Relaxed structures: Pm-3m CsCl(110) on Pm-3m CsPbCl3(110)

2 cells of CsCl(110) on 1 of CsPbCl3(110), with [1-10] along [001]; the film is strained by −2.8% and −2.8% in the plane and +2.0% along its normal. The learned potential PET-MAD placed the film on the substrate, for up to three pairs of terminations. DFT then relaxed up to 6 Å on each side of the interface, with the rest of the substrate held and the rest of the film rigid, and the same atoms of each slab alone.

The interface (29 Cl, 19 Cs and 5 Pb atoms), relaxed in r2SCAN+rVV10:
53
Lattice="5.6251 0 0 0 7.9551 0 0 0 51.84" pbc="T T F"
Cl 2.805 6.743 6.633
Pb 2.804 4.307 7.726
Cs 5.62 0.031 8.233
Cl 5.623 4.157 8.159
Cl 2.805 1.853 9.645
Cl 2.815 5.548 10.11
Cl 0 0 11.788
Pb 2.813 0 11.788
Cs 0 3.978 11.788
Cl 2.813 1.989 13.776
Cl 2.813 5.966 13.776
Cs 0 0 15.765
Cl 0 3.978 15.765
Pb 2.813 3.978 15.765
Cl 2.813 1.989 17.754
Cl 2.813 5.966 17.754
Cl 0 0 19.743
Pb 2.813 0 19.743
Cs 0 3.978 19.743
Cl 2.894 5.577 21.441
Cl 2.721 1.969 21.861
Cs 5.487 0.29 23.151
Pb 2.79 4.359 24.054
Cl 0 3.869 24.279
Cl 2.647 6.942 24.677
Cl 2.894 4.199 27.044
Cs 0.101 6.297 27.242
Cs 0.105 2.248 27.494
Cl 2.932 0.37 27.767
Cl 0.104 4.317 30.297
Cs 2.917 6.298 30.418
Cl 0.109 0.317 30.497
Cs 2.921 2.318 30.485
Cl 2.924 0.324 33.398
Cs 0.111 2.312 33.398
Cl 2.924 4.301 33.398
Cs 0.111 6.29 33.398
Cl 0.111 0.324 36.348
Cs 2.924 2.312 36.348
Cl 0.111 4.301 36.348
Cs 2.924 6.29 36.348
Cl 2.924 0.324 39.299
Cs 0.111 2.312 39.299
Cl 2.924 4.301 39.299
Cs 0.111 6.29 39.299
Cl 0.114 0.324 42.282
Cs 2.931 2.317 42.263
Cl 0.114 4.302 42.282
Cs 2.931 6.295 42.263
Cl 2.916 0.324 45.183
Cs 0.107 2.313 45.208
Cl 2.916 4.302 45.183
Cs 0.107 6.291 45.208

The strained slab of Pm-3m CsCl(110) alone (14 Cl and 14 Cs atoms), relaxed in r2SCAN+rVV10:
28
Lattice="5.6251 0 0 0 7.9551 0 0 0 32" pbc="T T F"
Cs 0.104 6.29 7.127
Cl 2.914 0.323 7.162
Cs 0.103 2.316 7.166
Cl 2.911 4.305 7.171
Cl 0.106 0.319 10.066
Cs 2.921 2.313 10.094
Cl 0.106 4.303 10.09
Cs 2.92 6.29 10.09
Cl 2.924 0.324 13.063
Cs 0.111 2.312 13.063
Cl 2.924 4.301 13.063
Cs 0.111 6.29 13.063
Cl 0.111 0.324 16.013
Cs 2.924 2.312 16.013
Cl 0.111 4.301 16.013
Cs 2.924 6.29 16.013
Cl 2.924 0.324 18.964
Cs 0.111 2.312 18.964
Cl 2.924 4.301 18.964
Cs 0.111 6.29 18.964
Cl 0.114 0.324 21.947
Cs 2.931 2.317 21.929
Cl 0.114 4.302 21.947
Cs 2.931 6.295 21.929
Cl 2.916 0.324 24.848
Cl 2.916 4.302 24.848
Cs 0.107 2.313 24.873
Cs 0.107 6.291 24.873
